Relaxed structures from a DFT study of these cases:
- trimethylindium adsorbed on a full inhibitor layer of (dimethylamino)trimethylsilane (bound by SiMe3(NMe2) + H* → SiC3H9* + C2H7N; 2.8 per nm²) on amorphous SiO2 with 4.1 OH per nm²
- the reaction O-H* + InMe3 → O-InMe2* + CH4 (InMe3 = trimethylindium) at a full inhibitor layer of (dimethylamino)trimethylsilane (bound by SiMe3(NMe2) + H* → SiC3H9* + C2H7N; 2.8 per nm²) on amorphous SiO2 with 4.1 OH per nm²
- the reaction O-[C3H9Si]* + InMe3 → O-InMe2* + [C3H9Si]Me (InMe3 = trimethylindium) at a full inhibitor layer of (dimethylamino)trimethylsilane (bound by SiMe3(NMe2) + H* → SiC3H9* + C2H7N; 2.8 per nm²) on amorphous SiO2 with 4.1 OH per nm²
- trimethylindium adsorbed on a full inhibitor layer of (dimethylamino)trimethylsilane (bound by SiMe3(NMe2) + H* → SiC3H9* + C2H7N; 2.8 per nm²), less one molecule per cell, on amorphous SiO2 with 4.1 OH per nm²
- the reaction O-H* + InMe3 → O-InMe2* + CH4 (InMe3 = trimethylindium) at a full inhibitor layer of (dimethylamino)trimethylsilane (bound by SiMe3(NMe2) + H* → SiC3H9* + C2H7N; 2.8 per nm²), less one molecule per cell, on amorphous SiO2 with 4.1 OH per nm²
- the reaction O-[C3H9Si]* + InMe3 → O-InMe2* + [C3H9Si]Me (InMe3 = trimethylindium) at a full inhibitor layer of (dimethylamino)trimethylsilane (bound by SiMe3(NMe2) + H* → SiC3H9* + C2H7N; 2.8 per nm²), less one molecule per cell, on amorphous SiO2 with 4.1 OH per nm²

They can include metastable forms and reference structures, such as a clean host or a free molecule. Learned potentials proposed many of the starting structures, and made any amorphous part.

A slab (C15H53InO60Si33), relaxed in r2SCAN+rVV10 with the first 34 atoms held:
162
Lattice="12.0481 0 0 -0.1842 12.0409 0 0 0 30" pbc="T T F"
H 6.495 8.504 6
H 1.397 2.37 6.221
H 5.891 4.253 6.189
H 11.44 11.547 6.235
O 0.269 11.591 6.618
O 0.771 2.226 6.933
O 8.161 3.645 7.092
H 10.633 4.226 7.212
Si 6.606 3.958 7.436
Si 6.571 8.685 7.449
Si 0.771 0.764 7.654
O 7.192 10.182 7.744
H 2.94 4.14 7.884
Si 9.444 3.98 8.027
O 5.941 2.668 8.148
O 7.549 7.546 8.092
O 5.076 8.57 8.086
O 2.237 0.405 8.21
O 6.488 5.182 8.481
O 9.145 0.083 8.704
O 11.695 0.874 8.784
O 9.067 5.368 8.81
O 3.884 10.753 8.875
O 9.703 2.679 8.951
Si 7.654 6.183 8.968
Si 7.948 10.878 9.001
Si 3.326 0.06 9.346
Si 10.2 1.178 9.301
Si 4.285 9.267 9.312
O 8.806 9.659 9.647
O 2.968 8.441 9.835
O 6.863 11.426 10.101
O 5.329 9.28 10.562
O 2.308 11.819 10.685
Si 3.004 4.302 9.328
O 2.984 5.896 9.474
O 4.464 1.168 9.663
Si 5.351 2.523 9.654
O 4.375 3.756 9.983
O 1.802 3.581 10.143
O 7.294 6.461 10.511
Si 2.834 7.025 10.589
O 6.538 2.646 10.754
O 10.335 1.104 10.908
Si 9.222 9.498 11.214
O 1.395 6.782 11.311
O 10.694 10.046 11.535
O 11.749 3.269 11.55
O 4.134 7.031 11.579
O 9.038 3.196 11.734
Si 1.317 3.311 11.667
O 9.026 7.977 11.692
Si 7.115 11.483 11.719
Si 10.448 2.385 11.909
Si 7.689 7.092 11.931
Si 4.981 8.391 11.909
Si 7.597 2.473 11.959
Si 2.014 0.291 12.135
O 7.895 0.89 12.065
O 8.211 10.383 12.095
O 1.998 1.927 12.218
O 0.319 11.866 12.385
O 6.425 7.97 12.515
O 1.733 4.568 12.636
Si 1.179 6.1 12.784
O 5.923 11.215 12.786
O 4.008 9.24 12.873
Si 11.393 10.676 12.853
O 8.018 5.972 13.028
O 2.758 11.591 13.248
O 10.68 1.906 13.421
O 7.054 2.884 13.429
O 0.237 9.441 13.415
O 11.754 6.036 13.47
O 1.937 7.205 13.718
O 10.345 11.365 13.904
Si 3.383 10.264 13.954
Si 1.146 8.488 14.364
Si 5.946 11.327 14.431
Si 10.199 0.822 14.516
H 4.289 3.571 14.576
Si 8.345 6.199 14.61
H 5.201 5.079 14.741
O 9.715 7.069 14.737
O 6.072 0.854 14.801
O 8.641 1.17 14.824
Si 7.233 1.971 14.774
H 1.525 2.434 14.762
H 6.711 7.712 14.816
Si 11.232 6.56 14.947
O 2.334 9.447 14.895
O 4.545 10.717 14.962
O 7.149 10.549 15.149
H 1.157 11.594 15.125
C 4.605 4.343 15.285
O 7.105 6.982 15.305
O 8.656 4.831 15.37
O 0.111 7.836 15.421
H 3.708 4.852 15.646
H 0.598 3.568 15.745
H 7.97 4.206 15.668
C 1.244 2.69 15.788
O 10.97 1.033 15.902
O 6.974 2.934 16.047
O 11.353 5.432 16.073
H 9.639 9.03 16.159
C 1.153 11.73 16.204
H 2.161 2.967 16.311
H 10.103 10.718 16.409
H 2.192 11.756 16.54
Si 0.417 1.238 16.595
H 2.485 6.828 16.578
H 4.176 7.384 16.56
H 0.656 10.864 16.649
Si 5.563 3.611 16.698
Si 7.662 10.399 16.748
C 9.448 9.921 16.758
H 4.264 1.503 16.879
H 10.164 2.867 17.196
C 3.285 7.269 17.176
H 6.929 8.094 17.303
H 8.349 0.732 17.357
H 6.695 5.687 17.448
H 5.573 9.216 17.357
H 6.628 0.377 17.567
C 4.588 2.288 17.566
H 8.954 6.775 17.6
C 6.632 9.1 17.591
H 8.844 3.887 17.734
Si 10.892 5.224 17.665
H 4.355 11.222 17.674
C 7.45 12.009 17.666
H 9.727 9.701 17.792
C 9.899 3.665 17.887
C 6.156 4.869 17.927
H -0.121 8.977 17.935
H 3.696 2.729 18.02
H 3.513 6.572 17.986
In 2.601 9.135 18.045
C 9.834 6.646 18.233
H 1.123 4.427 18.26
H 10.377 7.589 18.263
C 0.247 1.37 18.443
H 5.161 1.82 18.369
H 5.305 5.305 18.455
H 0.946 6.16 18.531
C 0.44 5.196 18.629
C 3.824 10.855 18.552
H 6.807 4.406 18.672
H 6.742 9.195 18.675
H 7.612 11.813 18.73
H 11.531 0.676 18.801
H -0.002 2.365 18.805
C 0.549 9.21 18.762
H 1.198 1.075 18.898
H 10.009 3.284 18.905
H 3.195 11.653 18.947
H 9.476 6.439 19.247
H 0.303 10.2 19.15
H 4.568 10.587 19.305
H 0.384 8.472 19.55
H 0.266 5.014 19.692

A slab (C15H53InO60Si33), relaxed in r2SCAN+rVV10 with the first 34 atoms held:
162
Lattice="12.0481 0 0 -0.1842 12.0409 0 0 0 30" pbc="T T F"
H 6.495 8.504 6
H 1.397 2.37 6.221
H 5.891 4.253 6.189
H 11.44 11.547 6.235
O 0.269 11.591 6.618
O 0.771 2.226 6.933
O 8.161 3.645 7.092
H 10.633 4.226 7.212
Si 6.606 3.958 7.436
Si 6.571 8.685 7.449
Si 0.771 0.764 7.654
O 7.192 10.182 7.744
H 2.94 4.14 7.884
Si 9.444 3.98 8.027
O 5.941 2.668 8.148
O 7.549 7.546 8.092
O 5.076 8.57 8.086
O 2.237 0.405 8.21
O 6.488 5.182 8.481
O 9.145 0.083 8.704
O 11.695 0.874 8.784
O 9.067 5.368 8.81
O 3.884 10.753 8.875
O 9.703 2.679 8.951
Si 7.654 6.183 8.968
Si 7.948 10.878 9.001
Si 3.326 0.06 9.346
Si 10.2 1.178 9.301
Si 4.285 9.267 9.312
O 8.806 9.659 9.647
O 2.968 8.441 9.835
O 6.863 11.426 10.101
O 5.329 9.28 10.562
O 2.308 11.819 10.685
Si 3.007 4.302 9.327
O 3.027 5.898 9.452
O 4.472 1.161 9.663
Si 5.356 2.518 9.658
O 4.368 3.741 9.989
O 1.788 3.615 10.147
O 7.312 6.463 10.518
Si 2.853 7.018 10.571
O 6.541 2.648 10.764
O 10.337 1.105 10.909
Si 9.22 9.496 11.209
O 1.409 6.767 11.27
O 10.686 10.08 11.473
O 11.744 3.268 11.58
O 4.142 7.029 11.575
Si 1.314 3.327 11.673
O 9.033 7.979 11.712
Si 7.113 11.473 11.72
O 9.039 3.179 11.776
Si 10.453 2.368 11.935
Si 7.7 7.084 11.947
Si 4.983 8.391 11.912
Si 7.592 2.463 11.978
Si 2.019 0.312 12.128
O 7.889 0.879 12.065
O 8.207 10.372 12.096
O 2 1.943 12.206
O 0.333 11.864 12.395
O 6.422 7.953 12.527
O 1.74 4.579 12.644
Si 1.19 6.117 12.75
Si 11.394 10.664 12.805
O 5.925 11.198 12.793
O 4.002 9.241 12.87
O 8.027 5.958 13.043
O 2.802 11.64 13.219
O 0.201 9.391 13.316
O 10.698 1.856 13.438
O 11.746 6.072 13.387
O 7.04 2.853 13.454
O 1.94 7.232 13.681
Si 3.369 10.291 13.926
O 10.343 11.306 13.882
Si 1.128 8.512 14.312
Si 5.935 11.294 14.436
Si 10.203 0.755 14.513
Si 8.369 6.089 14.634
O 6.082 0.814 14.829
O 8.645 1.113 14.799
Si 7.248 1.926 14.786
O 9.739 6.947 14.797
H 6.598 7.424 14.791
O 2.244 9.554 14.827
H 4.189 2.964 14.858
H 4.815 4.62 14.874
Si 11.288 6.527 14.903
O 4.525 10.703 14.958
H 1.971 0.637 15.122
O 7.117 10.488 15.168
O 8.707 4.697 15.341
O 7.12 6.846 15.358
O 0.096 7.852 15.363
C 4.406 3.822 15.5
H 1.486 2.249 15.633
H 8.026 4.121 15.734
O 10.944 0.903 15.92
H 3.456 4.176 15.907
C 1.694 1.238 15.991
O 11.62 5.381 15.972
H 3.811 7.941 15.977
H 11.759 10.232 16.039
O 7.022 2.85 16.098
H 9.721 9.358 16.114
H 2.455 6.895 16.403
H 2.569 1.278 16.642
C 3.434 7.249 16.728
Si 0.215 0.498 16.842
H 4.103 6.391 16.784
Si 7.502 10.248 16.781
Si 5.593 3.354 16.853
H 8.732 8.123 16.884
C 9.003 9.177 16.913
C 0.137 10.687 16.933
H 1.166 10.341 17.025
H 5.902 8.414 17.167
H 8.911 0.314 17.312
H 4.77 1.054 17.323
H 6.458 5.624 17.364
H 7.174 0.536 17.516
H 1.457 3.489 17.466
H 5.155 9.997 17.516
H 10.097 3.385 17.63
Si 11.734 5.246 17.624
C 6.062 9.397 17.615
C 7.808 11.869 17.644
H 2.135 5.083 17.808
H 11.623 10.298 17.784
C 4.933 1.965 17.902
C 6.092 4.773 17.941
H 9.498 9.383 17.865
C 1.303 4.409 18.028
H 0.495 7.566 17.959
H 9.347 4.918 18.055
C 10.239 4.304 18.204
H 2.995 10.933 18.216
H 3.974 2.263 18.337
H 10.823 7.472 18.292
C 11.768 6.94 18.411
H 5.243 5.111 18.541
C 11.996 1.147 18.563
H 11.91 2.229 18.622
H 6.877 4.456 18.633
H 5.607 1.732 18.729
In 3.357 8.213 18.67
H 6.292 9.268 18.678
H 7.902 11.67 18.717
H 11.086 0.713 18.988
H 1.35 4.163 19.093
C 2.881 10.293 19.092
H 0.786 0.838 19.194
H 10.302 4.046 19.264
H -0.077 6.85 19.482
H 1.858 10.385 19.459
H 3.556 10.646 19.875
H 3.389 5.953 20.258
C 3.786 6.96 20.4
H 4.867 6.874 20.534
H 3.364 7.38 21.313

A slab (C15H53InO60Si33), relaxed in r2SCAN+rVV10 with the first 34 atoms held:
162
Lattice="12.0481 0 0 -0.1842 12.0409 0 0 0 30" pbc="T T F"
H 6.495 8.504 6
H 1.397 2.37 6.221
H 5.891 4.253 6.189
H 11.44 11.547 6.235
O 0.269 11.591 6.618
O 0.771 2.226 6.933
O 8.161 3.645 7.092
H 10.633 4.226 7.212
Si 6.606 3.958 7.436
Si 6.571 8.685 7.449
Si 0.771 0.764 7.654
O 7.192 10.182 7.744
H 2.94 4.14 7.884
Si 9.444 3.98 8.027
O 5.941 2.668 8.148
O 7.549 7.546 8.092
O 5.076 8.57 8.086
O 2.237 0.405 8.21
O 6.488 5.182 8.481
O 9.145 0.083 8.704
O 11.695 0.874 8.784
O 9.067 5.368 8.81
O 3.884 10.753 8.875
O 9.703 2.679 8.951
Si 7.654 6.183 8.968
Si 7.948 10.878 9.001
Si 3.326 0.06 9.346
Si 10.2 1.178 9.301
Si 4.285 9.267 9.312
O 8.806 9.659 9.647
O 2.968 8.441 9.835
O 6.863 11.426 10.101
O 5.329 9.28 10.562
O 2.308 11.819 10.685
Si 3.004 4.301 9.328
O 2.991 5.896 9.469
O 4.465 1.168 9.662
Si 5.351 2.523 9.654
O 4.374 3.754 9.984
O 1.8 3.584 10.143
O 7.295 6.46 10.511
Si 2.837 7.023 10.586
O 6.54 2.646 10.75
O 10.336 1.105 10.908
Si 9.218 9.499 11.215
O 1.397 6.777 11.304
O 10.688 10.048 11.535
O 11.748 3.269 11.554
O 4.135 7.03 11.578
O 9.037 3.197 11.737
Si 1.316 3.31 11.667
O 9.025 7.978 11.693
Si 7.113 11.486 11.72
Si 10.447 2.385 11.912
Si 7.693 7.088 11.931
Si 4.983 8.39 11.909
Si 7.596 2.474 11.959
Si 2.011 0.289 12.136
O 7.897 0.891 12.063
O 8.203 10.38 12.096
O 1.994 1.925 12.215
O 0.318 11.86 12.389
O 6.425 7.961 12.518
O 1.736 4.565 12.637
Si 1.182 6.098 12.778
O 5.917 11.227 12.786
O 4.015 9.243 12.871
Si 11.386 10.673 12.857
O 8.031 5.967 13.024
O 2.757 11.594 13.249
O 10.677 1.904 13.424
O 7.044 2.887 13.425
O 0.22 9.432 13.421
O 11.755 6.037 13.459
O 1.939 7.204 13.71
O 10.336 11.365 13.904
Si 3.383 10.265 13.951
Si 1.145 8.484 14.362
Si 5.937 11.338 14.431
Si 10.187 0.821 14.516
H 4.228 3.594 14.633
Si 8.361 6.179 14.607
H 5.186 5.078 14.749
O 9.728 7.051 14.749
O 6.058 0.864 14.804
O 8.629 1.176 14.82
Si 7.222 1.978 14.772
H 1.539 2.328 14.789
H 6.679 7.635 14.777
Si 11.248 6.545 14.946
O 2.33 9.447 14.878
O 4.539 10.724 14.962
O 7.143 10.563 15.146
H 1.112 11.506 15.178
C 4.588 4.365 15.321
O 7.115 6.955 15.301
O 8.68 4.805 15.354
O 0.119 7.825 15.425
H 7.991 4.192 15.669
H 3.717 4.903 15.706
C 1.267 2.602 15.813
H 0.65 3.5 15.76
O 10.946 1.024 15.909
O 6.969 2.944 16.045
O 11.396 5.4 16.054
H 9.615 9.031 16.124
H 2.193 2.852 16.333
C 1.091 11.648 16.256
H 10.08 10.71 16.437
Si 0.387 1.183 16.625
H 3.995 7.603 16.557
H 2.126 11.66 16.605
Si 5.572 3.629 16.716
H 2.356 6.926 16.715
Si 7.641 10.395 16.746
H 0.572 10.789 16.693
C 9.423 9.9 16.754
H 4.288 1.516 16.93
H 10.127 2.891 17.221
H 6.79 8.108 17.209
C 3.179 7.401 17.251
H 8.341 0.724 17.361
H 6.751 5.687 17.446
H 5.525 9.318 17.431
H 6.62 0.37 17.584
C 4.612 2.311 17.605
C 6.586 9.111 17.578
Si 10.967 5.214 17.657
H 9.085 6.837 17.667
H 4.277 11.251 17.724
C 7.443 12.001 17.673
H 8.857 3.976 17.755
H 9.69 9.641 17.782
C 9.901 3.708 17.906
C 6.178 4.895 17.929
H 3.536 6.695 18.005
H 3.72 2.751 18.063
H 10.609 7.621 18.102
H 1.185 4.335 18.195
C 10.019 6.712 18.219
In 2.506 9.203 18.253
H 5.195 1.857 18.408
H 5.327 5.368 18.425
C 0.19 1.324 18.468
H 11.831 9.489 18.506
C 0.522 5.102 18.603
H 1.053 6.055 18.554
C 3.779 10.922 18.636
H 6.796 4.433 18.702
H 6.779 9.126 18.655
H 7.614 11.802 18.735
H 11.454 0.645 18.813
H 12.003 2.324 18.824
H 1.126 1.01 18.941
H 10.002 3.332 18.927
H 3.189 11.748 19.035
C 0.566 9.285 19.238
H 9.766 6.617 19.279
H 4.553 10.665 19.362
H 0.345 4.869 19.656
H 0.322 8.345 19.734
H 0.559 10.089 19.976

A slab (C12H44O60Si33), relaxed in r2SCAN+rVV10 with the first 34 atoms held:
149
Lattice="12.0481 0 0 -0.1842 12.0409 0 0 0 27.5" pbc="T T F"
H 6.495 8.504 6
H 1.397 2.37 6.221
H 5.891 4.253 6.189
H 11.44 11.547 6.235
O 0.269 11.591 6.618
O 0.771 2.226 6.933
O 8.161 3.645 7.092
H 10.633 4.226 7.212
Si 6.606 3.958 7.436
Si 6.571 8.685 7.449
Si 0.771 0.764 7.654
O 7.192 10.182 7.743
H 2.94 4.14 7.884
Si 9.444 3.98 8.027
O 5.941 2.668 8.148
O 7.549 7.546 8.092
O 5.076 8.57 8.086
O 2.237 0.405 8.21
O 6.488 5.182 8.481
O 9.145 0.083 8.704
O 11.695 0.874 8.784
O 9.067 5.368 8.81
O 3.884 10.753 8.875
O 9.703 2.679 8.951
Si 7.654 6.183 8.968
Si 7.948 10.878 9
Si 3.326 0.06 9.347
Si 10.2 1.178 9.301
Si 4.285 9.267 9.312
O 8.806 9.659 9.647
O 2.968 8.441 9.835
O 6.863 11.426 10.101
O 5.329 9.28 10.562
O 2.308 11.819 10.685
Si 3.005 4.301 9.327
O 3.009 5.896 9.46
O 4.468 1.164 9.662
Si 5.352 2.52 9.654
O 4.37 3.747 9.987
O 1.794 3.594 10.141
O 7.299 6.454 10.516
Si 2.843 7.021 10.577
O 6.542 2.649 10.749
O 10.331 1.102 10.909
Si 9.21 9.498 11.218
O 1.397 6.768 11.278
O 10.68 10.045 11.538
O 11.746 3.259 11.561
O 4.133 7.031 11.579
O 9.041 3.195 11.742
Si 1.314 3.309 11.665
O 9.018 7.977 11.7
Si 7.109 11.491 11.718
Si 10.446 2.376 11.921
Si 7.688 7.084 11.939
Si 4.98 8.393 11.909
Si 7.596 2.48 11.959
Si 1.998 0.288 12.132
O 7.893 0.896 12.067
O 8.194 10.381 12.097
O 1.995 1.924 12.206
O 0.3 11.867 12.376
O 6.419 7.96 12.52
O 1.731 4.565 12.634
Si 1.176 6.099 12.752
O 5.903 11.24 12.772
O 4.016 9.254 12.865
Si 11.38 10.674 12.856
O 8.018 5.97 13.044
O 2.725 11.591 13.257
O 10.671 1.893 13.435
O 7.043 2.904 13.422
O 11.738 6.053 13.406
O 0.223 9.441 13.419
O 1.931 7.198 13.69
Si 3.37 10.265 13.948
O 10.328 11.358 13.909
Si 1.146 8.481 14.352
Si 5.913 11.36 14.415
Si 10.169 0.811 14.526
H 4.2 3.49 14.623
Si 8.351 6.183 14.628
H 1.536 1.99 14.741
O 6.036 0.887 14.784
O 8.611 1.179 14.814
Si 7.211 1.989 14.767
H 5.075 5.02 14.765
O 9.734 7.03 14.761
H 6.681 7.651 14.767
Si 11.259 6.531 14.91
O 2.338 9.427 14.87
O 4.522 10.746 14.953
O 7.12 10.591 15.136
C 4.513 4.268 15.325
O 7.124 6.996 15.317
O 8.653 4.817 15.395
O 0.121 7.808 15.405
H 0.892 11.164 15.418
H 0.782 3.289 15.659
H 7.963 4.204 15.706
H 3.607 4.747 15.706
C 1.324 2.346 15.754
O 10.9 0.993 15.938
O 11.455 5.359 15.983
O 6.95 2.942 16.051
H 2.286 2.546 16.227
H 9.408 8.851 16.213
H 9.973 10.511 16.379
C 0.917 11.433 16.472
Si 0.341 1.062 16.669
Si 5.532 3.581 16.72
C 9.285 9.769 16.786
Si 7.546 10.397 16.751
H 1.962 11.401 16.786
H 4.372 1.397 17.005
H 0.373 10.66 17.021
H 6.353 8.243 17.133
H 8.427 0.683 17.356
H 10.107 3.036 17.381
H 6.653 5.686 17.398
H 5.306 9.634 17.453
H 6.683 0.468 17.554
C 4.631 2.241 17.647
Si 11.255 5.245 17.633
C 6.323 9.247 17.556
C 7.468 12.021 17.664
H 9.584 9.572 17.819
H 1.382 4.054 17.914
H 9.012 4.322 17.867
C 6.081 4.904 17.9
H 9.6 7.065 17.931
C 10.011 3.915 18.02
H 11.245 7.7 18.048
H 3.706 2.648 18.066
H 1.546 5.798 18.126
C 0.906 4.937 18.341
C 10.605 6.855 18.307
H 5.207 5.38 18.353
C 0.145 1.373 18.493
H 5.228 1.87 18.483
H 6.541 9.169 18.625
H 6.687 4.487 18.707
H 7.607 11.819 18.731
H 11.957 2.396 18.768
H 11.411 0.724 18.896
H 1.082 1.099 18.987
H 10.085 3.592 19.062
H 0.872 4.811 19.426
H 10.542 6.799 19.397

A slab (C12H44O60Si33), relaxed in r2SCAN+rVV10 with the first 34 atoms held:
149
Lattice="12.0481 0 0 -0.1842 12.0409 0 0 0 27.5" pbc="T T F"
H 6.495 8.504 6
H 1.397 2.37 6.221
H 5.891 4.253 6.189
H 11.44 11.547 6.235
O 0.269 11.591 6.618
O 0.771 2.226 6.933
O 8.161 3.645 7.092
H 10.633 4.226 7.212
Si 6.606 3.958 7.436
Si 6.571 8.685 7.449
Si 0.771 0.764 7.654
O 7.192 10.182 7.743
H 2.94 4.14 7.884
Si 9.444 3.98 8.027
O 5.941 2.668 8.148
O 7.549 7.546 8.092
O 5.076 8.57 8.086
O 2.237 0.405 8.21
O 6.488 5.182 8.481
O 9.145 0.083 8.704
O 11.695 0.874 8.784
O 9.067 5.368 8.81
O 3.884 10.753 8.875
O 9.703 2.679 8.951
Si 7.654 6.183 8.968
Si 7.948 10.878 9
Si 3.326 0.06 9.347
Si 10.2 1.178 9.301
Si 4.285 9.267 9.312
O 8.806 9.659 9.647
O 2.968 8.441 9.835
O 6.863 11.426 10.101
O 5.329 9.28 10.562
O 2.308 11.819 10.685
Si 3.023 4.3 9.329
O 3.041 5.895 9.461
O 4.474 1.16 9.664
Si 5.363 2.512 9.657
O 4.384 3.739 9.995
O 1.807 3.603 10.146
O 7.315 6.464 10.519
Si 2.861 7.021 10.574
O 6.57 2.633 10.744
O 10.333 1.077 10.904
Si 9.203 9.485 11.218
O 1.413 6.772 11.266
O 10.669 10.058 11.509
O 11.758 3.243 11.56
O 4.137 7.04 11.589
Si 1.329 3.317 11.67
O 9.029 7.968 11.722
Si 7.104 11.473 11.72
O 9.071 3.159 11.82
Si 10.49 2.322 11.927
Si 4.983 8.402 11.925
Si 7.598 2.443 11.974
Si 7.682 7.091 11.959
Si 1.99 0.298 12.123
O 7.917 0.869 12.068
O 8.18 10.357 12.099
O 2 1.931 12.213
O 0.289 11.879 12.357
O 6.422 7.969 12.516
O 1.741 4.576 12.635
Si 1.191 6.115 12.74
Si 11.378 10.674 12.825
O 5.897 11.252 12.776
O 4.006 9.253 12.89
O 7.995 5.949 13.033
O 2.72 11.596 13.231
O 11.736 6.074 13.348
O 10.729 1.84 13.435
O 7.034 2.872 13.427
O 0.224 9.436 13.361
H 9.375 3.835 13.624
O 1.928 7.22 13.694
O 10.329 11.32 13.905
Si 3.349 10.284 13.952
Si 1.123 8.502 14.336
Si 5.91 11.359 14.422
Si 10.212 0.775 14.542
O 9.28 4.188 14.516
Si 8.589 5.66 14.513
O 6.117 0.876 14.822
O 8.671 1.197 14.841
Si 7.269 2.012 14.809
H 4.038 2.808 14.834
H 4.618 4.476 14.907
Si 11.318 6.462 14.896
O 9.732 6.76 14.875
O 2.269 9.499 14.885
O 4.488 10.804 14.945
H 1.818 0.344 15.22
O 7.072 10.528 15.15
O 0.064 7.825 15.354
C 4.23 3.647 15.506
O 7.454 5.709 15.659
O 11.002 0.919 15.923
H 3.273 3.965 15.926
H 7.237 4.806 15.944
O 11.753 5.302 15.909
O 6.942 2.955 16.087
H 11.463 10.047 16.145
C 1.755 0.713 16.245
H 1.94 1.788 16.208
H 9.37 8.924 16.336
H 8.027 7.829 16.667
H 2.565 0.244 16.806
Si 5.442 3.192 16.842
Si 7.277 10.178 16.777
C 8.476 8.783 16.943
Si 0.093 0.3 16.959
H 5.202 8.843 16.984
H 4.844 0.801 17.137
C 11.726 10.503 17.099
H 10.198 3.068 17.24
H 8.937 11.955 17.301
H 7.488 0.526 17.515
C 5.653 9.668 17.54
H 0.593 10.021 17.453
H 1.48 3.458 17.568
H 9.253 4.519 17.564
Si 11.631 5.075 17.55
H 5.827 5.553 17.575
H 4.922 10.476 17.586
C 7.938 11.689 17.649
C 4.938 1.672 17.786
C 10.16 3.976 17.845
H 10.928 10.254 17.802
H 2.004 5.112 17.894
H 10.475 7.217 17.993
H 8.784 8.716 17.991
C 1.222 4.376 18.098
C 5.688 4.583 18.054
H 0.164 7.392 18.228
H 3.965 1.851 18.253
C 11.366 6.72 18.383
C 11.881 1.035 18.648
H 5.648 1.441 18.583
H 5.838 9.321 18.561
H -0.008 2.11 18.685
H 6.553 4.393 18.694
H 4.809 4.649 18.7
H 7.999 11.488 18.723
H 10.063 3.688 18.895
H 10.866 0.832 19
H 1.239 4.163 19.17
H 0.527 0.567 19.352
H 11.228 6.588 19.46

A slab (C15H53InO60Si33), relaxed in r2SCAN+rVV10 with the first 34 atoms held:
162
Lattice="12.0481 0 0 -0.1842 12.0409 0 0 0 30" pbc="T T F"
H 6.495 8.504 6
H 1.397 2.37 6.221
H 5.891 4.253 6.189
H 11.44 11.547 6.235
O 0.269 11.591 6.618
O 0.771 2.226 6.933
O 8.161 3.645 7.092
H 10.633 4.226 7.212
Si 6.606 3.958 7.436
Si 6.571 8.685 7.449
Si 0.771 0.764 7.654
O 7.192 10.182 7.744
H 2.94 4.14 7.884
Si 9.444 3.98 8.027
O 5.941 2.668 8.148
O 7.549 7.546 8.092
O 5.076 8.57 8.086
O 2.237 0.405 8.21
O 6.488 5.182 8.481
O 9.145 0.083 8.704
O 11.695 0.874 8.784
O 9.067 5.368 8.81
O 3.884 10.753 8.875
O 9.703 2.679 8.951
Si 7.654 6.183 8.968
Si 7.948 10.878 9.001
Si 3.326 0.06 9.346
Si 10.2 1.178 9.301
Si 4.285 9.267 9.312
O 8.806 9.659 9.647
O 2.968 8.441 9.835
O 6.863 11.426 10.101
O 5.329 9.28 10.562
O 2.308 11.819 10.685
Si 3.017 4.301 9.323
O 3.044 5.897 9.438
O 4.474 1.161 9.665
Si 5.361 2.517 9.66
O 4.373 3.738 9.994
O 1.792 3.613 10.134
O 7.349 6.438 10.545
Si 2.85 7.016 10.555
O 6.554 2.655 10.761
O 10.318 1.09 10.908
O 1.39 6.754 11.22
Si 9.195 9.471 11.218
O 11.741 3.254 11.548
O 10.672 10.039 11.47
O 4.124 7.033 11.574
Si 1.312 3.322 11.655
Si 7.108 11.475 11.711
O 9.051 3.171 11.844
O 9.008 7.967 11.76
Si 10.469 2.341 11.929
Si 4.964 8.402 11.911
Si 7.578 2.457 11.997
Si 7.667 7.073 12.008
Si 1.991 0.312 12.117
O 7.887 0.879 12.065
O 8.199 10.377 12.098
O 1.993 1.943 12.202
O 0.287 11.89 12.318
O 6.398 7.978 12.513
O 1.719 4.58 12.623
Si 1.152 6.112 12.696
O 5.884 11.215 12.737
O 3.949 9.279 12.814
Si 11.393 10.669 12.769
O 7.927 5.995 13.169
O 11.698 6.068 13.31
O 0.258 9.445 13.29
O 2.712 11.63 13.253
O 10.741 1.848 13.434
O 7.024 2.863 13.464
O 1.886 7.223 13.637
H 9.312 3.91 13.812
H 4.302 6.508 13.904
Si 3.34 10.285 13.919
O 10.357 11.294 13.867
Si 1.116 8.509 14.288
Si 5.913 11.341 14.375
Si 10.222 0.741 14.498
O 9.073 4.194 14.701
Si 8.463 5.714 14.699
O 6.082 0.856 14.755
O 8.668 1.093 14.752
Si 7.29 1.944 14.802
Si 11.325 6.459 14.868
O 9.745 6.713 14.939
C 4.464 6.834 14.927
O 2.269 9.492 14.852
O 4.517 10.729 14.918
H 4.418 7.919 14.979
O 7.138 10.581 15.079
H 2.013 0.739 15.185
H 5.442 6.495 15.249
H 4.218 2.904 15.329
O 0.037 7.856 15.297
H 3.677 6.418 15.55
H 1.44 2.331 15.673
H 4.864 4.502 15.679
O 10.97 0.872 15.904
O 11.872 5.322 15.868
O 7.407 5.939 15.859
C 1.689 1.332 16.043
H 9.768 9.535 15.98
C 4.466 3.599 16.138
H -0.044 10.226 16.113
O 7.095 2.673 16.218
H 8.773 8.149 16.348
H 2.546 1.42 16.711
H 3.536 3.839 16.651
C 9.004 9.162 16.666
Si 7.563 10.311 16.663
Si 0.225 0.54 16.867
H 5.634 8.78 16.862
H 4.691 0.508 16.979
C 0.236 10.738 17.032
Si 5.747 2.767 17.184
H 1.267 10.46 17.263
H 9.317 0.042 17.364
H 7.69 0.675 17.438
H 10.167 3.334 17.368
H 9.355 4.875 17.5
Si 11.78 5.207 17.523
C 6.048 9.585 17.477
H 5.248 10.325 17.555
C 8.102 11.825 17.604
H 1.471 3.405 17.667
In 6.765 6.496 17.732
H 4.153 7.33 17.743
H 9.442 9.124 17.666
C 5.042 1.146 17.791
H 4.2 5.56 17.801
H 11.093 7.601 17.808
H 11.641 10.344 17.822
C 10.197 4.295 17.886
H 2.112 5.018 18.015
H 0.756 7.363 18.105
C 1.258 4.353 18.157
C 4.658 6.469 18.176
C 11.816 6.922 18.262
H 5.735 0.579 18.413
H 4.178 1.392 18.42
H 7.284 4.22 18.513
H 6.245 9.218 18.488
C 11.927 1.19 18.578
H 11.726 2.256 18.623
C 6.398 3.611 18.728
H 9.286 6.959 18.747
H 8.057 11.582 18.672
H 11.067 0.666 19.003
H 10.037 4.129 18.954
H 0.74 0.982 19.222
H 1.167 4.164 19.231
C 8.295 6.934 19.183
H 5.661 4.193 19.282
H 4.559 6.505 19.263
H 11.628 6.888 19.338
H 6.77 2.833 19.402
H 8.079 7.898 19.646
H 8.259 6.162 19.953
